Relaxed surfaces of Sr2Ta2O7 (Cmcm)

Miller indices refer to the conventional cell with roughly a = 4.0 Å, b = 27.4 Å, c = 5.7 Å. A slab's termination, or an adsorbate's site, needn't be the most stable one. Unless it was free, the lattice is the bulk crystal's, which may come from another functional.

A (010) slab (14 O, 4 Sr and 4 Ta atoms), relaxed in r2SCAN:
22
Lattice="3.9579 0 0 0 5.7017 0 0 0 27.0655" pbc="T T F"
O 1.963 5.434 7.798
O 1.963 2.589 8.163
Sr 3.942 1.11 8.358
Ta 1.963 4.147 9.1
O 3.942 4.307 9.45
O 1.963 0.262 10.575
O 1.963 3.14 10.999
Ta 1.963 1.483 11.998
Sr 3.942 4.36 12.054
O 3.942 1.533 12.211
O 1.963 5.659 13.326
O 1.963 2.809 13.683
O 3.942 4.384 14.798
Sr 3.942 1.509 14.955
Ta 1.963 4.334 15.011
O 1.963 0.289 16.01
O 1.963 3.112 16.434
O 3.942 1.456 17.559
Ta 1.963 1.296 17.909
Sr 3.942 3.961 18.651
O 1.963 5.44 18.846
O 1.963 2.583 19.211
